Relaxed point defects in WP4Si2 (R3m)

Each is one defect in a periodic cell, named by the atoms that it adds and removes. Nearby atoms may have rearranged, and its site needn't be the most stable one. Unless it was free, the lattice is the bulk crystal's, which may come from another functional.

Si in place of one P atom (P75Si39W19, charge -1), loosely relaxed in r2SCAN+rVV10:
133
Lattice="-12.0504 -8.9451 0 1.7215 -14.9085 0 -3.443 -7.9512 12.6807" pbc="T T T"
W -6.885 -17.918 0.019
W -8.633 -14.895 0.019
W -5.139 -14.896 0.019
P -10.329 -21.867 1.416
P -6.883 -21.857 1.414
P -8.619 -18.887 1.426
P -5.147 -18.888 1.428
P -10.334 -15.913 1.428
P -6.883 -15.903 1.391
P -3.43 -15.915 1.427
P 0.005 -15.906 1.416
P -12.039 -12.926 1.414
P -8.6 -12.909 1.426
P -5.166 -12.909 1.427
P -1.727 -12.927 1.414
P -10.323 -9.938 1.416
P -6.884 -9.936 1.415
P -3.442 -9.94 1.415
P 0 -9.942 1.414
P -5.159 -6.956 1.416
P -1.717 -6.96 1.416
P -3.436 -3.978 1.414
Si -6.881 -15.902 3.638
Si -10.324 -21.864 3.659
Si -6.883 -21.864 3.658
Si -12.045 -18.883 3.658
Si -8.608 -18.885 3.665
Si -5.157 -18.887 3.667
Si -1.719 -18.882 3.658
Si -10.329 -15.904 3.666
Si -3.435 -15.905 3.665
Si 0.003 -15.902 3.659
Si -12.045 -12.92 3.658
Si -8.602 -12.916 3.665
Si -5.159 -12.915 3.666
Si -1.718 -12.922 3.658
Si -10.323 -9.941 3.659
Si -6.882 -9.941 3.658
Si -3.439 -9.94 3.659
Si -5.161 -6.956 3.659
Si -1.716 -6.956 3.659
P -10.325 -23.854 4.671
P -12.047 -20.871 4.671
P -8.603 -20.873 4.679
P -5.162 -20.876 4.68
P -10.328 -17.891 4.685
P -6.883 -17.886 4.67
P -3.437 -17.892 4.685
P 0.004 -17.891 4.672
P -12.049 -14.905 4.68
P -8.6 -14.91 4.67
P -5.163 -14.91 4.669
P -1.716 -14.907 4.679
P -10.327 -11.926 4.679
P -6.881 -11.924 4.684
P -3.434 -11.925 4.68
P -8.603 -8.944 4.672
P -5.161 -8.945 4.672
P -1.718 -8.944 4.672
P -3.439 -5.963 4.672
P -10.332 -25.862 7.941
P -12.07 -22.851 7.94
P -8.593 -22.851 7.941
P -5.166 -22.864 8.003
P -10.331 -19.882 8.003
P -6.89 -19.879 8.002
P -3.447 -19.879 8.002
P -12.051 -16.896 8.002
P -8.609 -16.899 7.999
P -5.166 -16.898 7.999
P -1.721 -16.897 8.003
P -13.777 -13.915 8.003
P -10.33 -13.914 8.002
P -6.889 -13.916 7.999
P -3.444 -13.918 8.001
P -8.612 -10.932 8.003
P -5.166 -10.937 8.001
P -1.721 -10.933 8.003
P -3.445 -7.954 8
Si -10.331 -23.854 8.943
Si -12.039 -26.829 9.01
Si -6.901 -23.846 9.01
Si -12.052 -20.889 9.01
Si -8.61 -20.888 9.01
Si -5.169 -20.874 9.016
Si -1.725 -20.874 9.015
Si -13.772 -17.89 9.016
Si -10.33 -17.893 9.016
Si -6.887 -17.892 9.014
Si -3.443 -17.889 9.015
Si -12.052 -14.906 9.016
Si -8.609 -14.91 9.014
Si -5.166 -14.909 9.014
Si -1.709 -14.902 9.008
Si -10.344 -11.919 9.008
Si -6.891 -11.927 9.015
Si -3.442 -11.929 9.015
Si -5.165 -8.948 9.015
Si -10.326 -23.856 11.235
P -12.039 -26.824 11.256
P -8.613 -26.824 11.255
P -13.754 -23.854 11.255
P -6.898 -23.854 11.256
P -12.042 -20.887 11.256
P -8.611 -20.887 11.256
P -5.171 -20.88 11.259
P -1.722 -20.873 11.257
P -13.766 -17.889 11.257
P -10.327 -17.888 11.258
P -6.885 -17.893 11.256
P -3.443 -17.894 11.258
P -12.048 -14.898 11.259
P -8.604 -14.907 11.255
P -5.159 -14.911 11.255
P -6.879 -11.929 11.258
P -3.43 -11.933 11.258
P -5.16 -8.95 11.257
W -12.059 -28.819 12.678
W -13.778 -25.844 12.676
W -6.879 -25.847 12.677
W -5.163 -22.871 12.678
W -13.763 -19.873 12.678
W -10.328 -19.87 12.676
W -6.894 -19.875 12.678
W -3.449 -19.883 12.678
W -12.05 -16.888 12.678
W -8.605 -16.893 12.678
W -5.167 -16.897 12.677
W -10.32 -13.909 12.679
W -6.882 -13.917 12.677
W -3.44 -13.923 12.678
W -5.156 -10.937 12.678
W -3.442 -7.952 12.679

One P vacancy (P75Si38W19, charge -3), loosely relaxed in r2SCAN+rVV10:
132
Lattice="-12.0504 -8.9451 0 1.7215 -14.9085 0 -3.443 -7.9512 12.6807" pbc="T T T"
W -10.324 -23.852 0.023
P -10.327 -21.862 1.423
P -6.89 -21.865 1.403
P -8.603 -18.893 1.4
P -5.161 -18.882 1.399
P -10.327 -15.904 1.398
P -6.883 -15.902 1.399
P -3.431 -15.895 1.4
P 0.001 -15.901 1.421
P -12.05 -12.913 1.401
P -8.611 -12.918 1.402
P -5.162 -12.918 1.399
P -1.714 -12.924 1.402
P -10.321 -9.94 1.424
P -6.886 -9.933 1.408
P -3.439 -9.939 1.4
P 0 -9.949 1.404
P -5.162 -6.955 1.4
P -1.717 -6.955 1.399
P -3.432 -3.972 1.404
Si -6.88 -21.863 3.645
Si -8.601 -18.885 3.641
Si -5.157 -18.885 3.64
Si -10.324 -15.902 3.64
Si -6.879 -15.901 3.639
Si -3.435 -15.901 3.641
Si -12.044 -12.918 3.643
Si -8.6 -12.918 3.643
Si -5.157 -12.918 3.64
Si -1.714 -12.922 3.644
Si -3.436 -9.94 3.641
Si -5.159 -6.955 3.641
Si -1.713 -6.955 3.641
Si -10.323 -21.857 3.662
Si -12.046 -18.886 3.65
Si -1.711 -18.882 3.65
Si 0.002 -15.906 3.66
Si -10.315 -9.939 3.662
Si -6.879 -9.935 3.653
P -10.323 -23.852 4.671
P -12.052 -20.87 4.679
P -8.596 -20.865 4.675
P -5.159 -20.869 4.665
P -10.322 -17.888 4.662
P -6.879 -17.888 4.657
P -3.438 -17.888 4.662
P 0.009 -17.895 4.679
P -12.043 -14.907 4.663
P -8.601 -14.909 4.658
P -5.158 -14.907 4.658
P -1.722 -14.906 4.673
P -10.322 -11.932 4.672
P -6.879 -11.927 4.664
P -3.437 -11.927 4.663
P -8.596 -8.937 4.678
P -5.151 -8.94 4.665
P -1.721 -8.94 4.663
P -3.437 -5.967 4.663
P -10.341 -25.857 8.017
P -12.057 -22.851 8.017
P -8.593 -22.862 8.014
P -5.067 -22.901 8.044
P -3.368 -19.954 8.041
P -10.339 -19.88 7.998
P -6.879 -19.883 8.013
P -12.15 -16.932 8.044
P -8.63 -16.914 8.014
P -5.144 -16.907 8.013
P -1.724 -16.908 7.998
P -13.86 -13.992 8.037
P -10.345 -13.923 8.014
P -6.89 -13.897 8.013
P -3.444 -13.899 8.012
P -8.603 -10.931 7.995
P -5.142 -10.826 8.041
P -1.737 -10.824 8.038
Si -12.068 -26.9 8.988
Si -10.326 -23.854 9.002
Si -6.828 -23.842 8.989
Si -8.612 -20.866 9.001
Si -5.132 -20.897 8.972
Si -12.095 -20.834 8.989
Si -3.425 -17.958 8.99
Si -10.39 -17.882 8.992
Si -6.884 -17.89 8.999
Si -14.127 -17.685 8.983
Si -12.094 -14.929 8.976
Si -8.613 -14.912 9
Si -5.163 -14.906 8.998
Si -1.728 -14.92 9.001
Si -10.321 -11.929 9.001
Si -6.842 -11.881 8.988
Si -3.441 -11.878 8.974
Si -4.782 -8.721 8.972
Si -3.453 -6.416 8.97
P -12.051 -26.844 11.237
P -8.6 -26.836 11.247
P -13.772 -23.859 11.247
P -10.325 -23.852 11.241
P -6.875 -23.852 11.238
P -12.056 -20.865 11.238
P -8.608 -20.867 11.248
P -5.151 -20.879 11.237
P -1.719 -20.904 11.224
P -13.785 -17.877 11.233
P -10.337 -17.886 11.24
P -6.882 -17.891 11.244
P -3.438 -17.904 11.238
P -12.062 -14.916 11.24
P -8.608 -14.907 11.244
P -5.159 -14.906 11.243
P -6.877 -11.917 11.237
P -3.439 -11.91 11.238
P -5.132 -8.929 11.227
W -12.067 -28.832 12.668
W -13.771 -25.85 12.669
W -10.328 -25.841 12.661
W -6.877 -25.838 12.67
W -12.048 -22.858 12.662
W -8.604 -22.859 12.664
W -5.147 -22.867 12.667
W -13.768 -19.862 12.672
W -10.334 -19.872 12.67
W -6.879 -19.879 12.665
W -3.426 -19.888 12.669
W -12.059 -16.903 12.674
W -8.608 -16.896 12.665
W -5.16 -16.897 12.665
W -10.331 -13.917 12.665
W -6.883 -13.911 12.662
W -3.442 -13.909 12.664
W -5.163 -10.913 12.668
